Relaxed structures: Fm-3m NaH(100) on P3221 SiO2(01-11)

3 cells of NaH(100) on 1 of SiO2(01-11), with [001] along [2-1-10]; the film is strained by +2.4% and −4.2% in the plane and +0.6% along its normal. The learned potential PET-MAD placed the film on the substrate, for up to three pairs of terminations. DFT then relaxed up to 6 Å on each side of the interface, with the rest of the substrate held and the rest of the film rigid, and the same atoms of each slab alone.

The interface (24 H, 24 Na, 36 O and 18 Si atoms), relaxed in r2SCAN+rVV10:
102
Lattice="4.874 0 0 2.437 6.8404 0 0 0 51.2" pbc="T T F"
O 3.545 5.478 6.69
O 1.808 3.472 7.489
Si 2.731 4.816 7.804
O 4.761 1.616 7.954
Si 1.31 2.265 8.374
O 2.303 0.99 8.503
O 6.52 5.864 8.593
Si 3.807 0.562 8.659
O 3.58 4.306 9.162
O 1.1 2.708 9.935
O 4.152 0.84 10.605
Si 3.594 4.703 10.693
O 4.586 5.973 10.977
Si 5.047 2.236 11.127
O 2.179 5.136 11.328
Si 6.034 6.329 11.547
O 4.017 3.386 11.556
O 1.107 1.922 12.383
O 5.981 6.646 13.123
Si 1.132 2.183 13.978
O 4.112 5.115 14.126
O 2.092 3.445 14.299
Si 5.047 6.402 14.414
O 4.529 2.519 14.529
O 1.675 0.849 14.701
Si 3.569 3.78 14.849
O 5.981 6.158 15.704
O 3.544 4.042 16.445
Si 6.006 6.419 17.3
O 1.675 2.51 17.448
O 4.529 0.84 17.62
Si 2.61 3.797 17.735
O 4.529 6.755 17.85
O 6.549 5.085 18.022
Si 1.132 1.176 18.171
O 3.544 3.553 19.026
O 1.107 1.437 19.766
Si 3.568 3.801 20.629
O 6.553 6.713 20.789
Si 5.038 1.172 21.042
O 4.536 5.05 20.971
O 2.092 4.127 21.189
O 4.093 2.447 21.335
Si 6.01 5.386 21.537
O 1.128 0.945 22.314
O 6 5.656 23.132
Si 1.173 1.126 23.904
O 4.128 4.06 23.947
O 2.134 2.368 24.283
Si 5.074 5.316 24.439
O 4.581 1.464 24.532
O 4.044 6.597 24.62
Si 3.623 2.766 24.745
O 5.805 5.061 25.808
H 3.662 3.034 26.196
Na 7.245 6.796 26.446
Na 1.778 3.4 27.297
H 1.825 1.15 27.457
Na 4.772 5.801 27.813
H 2.582 5.303 28.002
Na 2.059 1.071 30.071
H 4.654 5.557 30.118
H 4.507 1.04 30.236
H 2.049 3.295 30.178
Na 2.179 5.595 30.175
Na 4.496 3.266 30.307
H 2.102 1.02 32.603
Na 4.539 1.02 32.603
Na 2.102 3.3 32.603
H 4.539 3.3 32.603
H 2.102 5.58 32.603
Na 4.539 5.58 32.603
Na 2.102 1.02 34.997
H 4.539 1.02 34.997
H 2.102 3.3 34.997
Na 4.539 3.3 34.997
Na 2.102 5.58 34.997
H 4.539 5.58 34.997
H 2.102 1.02 37.391
Na 4.539 1.02 37.391
Na 2.102 3.3 37.391
H 4.539 3.3 37.391
H 2.102 5.58 37.391
Na 4.539 5.58 37.391
Na 2.102 1.02 39.784
H 4.539 1.02 39.784
H 2.102 3.3 39.784
Na 4.539 3.3 39.784
Na 2.102 5.58 39.784
H 4.539 5.58 39.784
H 2.101 1.027 42.16
Na 4.549 1.025 42.167
Na 2.111 3.305 42.167
H 4.538 3.307 42.16
H 2.101 5.587 42.16
Na 4.548 5.585 42.167
Na 2.102 1.018 44.549
Na 4.539 3.299 44.549
Na 2.102 5.579 44.549
H 4.534 1.02 44.565
H 2.097 3.3 44.565
H 4.534 5.58 44.565

The strained slab of Fm-3m NaH(100) alone (24 H and 24 Na atoms), relaxed in r2SCAN+rVV10:
48
Lattice="4.874 0 0 2.437 6.8404 0 0 0 30.24" pbc="T T F"
H 2.071 0.993 6.76
Na 4.514 0.992 6.771
Na 2.083 3.273 6.759
H 4.51 3.275 6.755
H 2.07 5.556 6.754
Na 4.515 5.562 6.775
Na 2.076 0.992 9.153
H 4.51 0.994 9.157
H 2.073 3.274 9.156
Na 4.518 3.272 9.156
Na 2.074 5.551 9.151
H 4.511 5.556 9.157
H 2.074 0.992 11.524
Na 4.511 0.992 11.524
Na 2.074 3.272 11.524
H 4.511 3.272 11.524
H 2.074 5.552 11.524
Na 4.511 5.552 11.524
Na 2.074 0.992 13.918
H 4.511 0.992 13.918
H 2.074 3.272 13.918
Na 4.511 3.272 13.918
Na 2.074 5.552 13.918
H 4.511 5.552 13.918
H 2.074 0.992 16.312
Na 4.511 0.992 16.312
Na 2.074 3.272 16.312
H 4.511 3.272 16.312
H 2.074 5.552 16.312
Na 4.511 5.552 16.312
Na 2.074 0.992 18.705
H 4.511 0.992 18.705
H 2.074 3.272 18.705
Na 4.511 3.272 18.705
Na 2.074 5.552 18.705
H 4.511 5.552 18.705
H 2.073 0.999 21.082
Na 4.521 0.997 21.089
Na 2.084 3.277 21.089
H 4.51 3.279 21.082
H 2.073 5.56 21.082
Na 4.521 5.558 21.089
Na 2.074 0.991 23.47
H 4.506 0.992 23.486
H 2.069 3.272 23.486
Na 4.511 3.271 23.47
Na 2.074 5.551 23.47
H 4.506 5.552 23.486
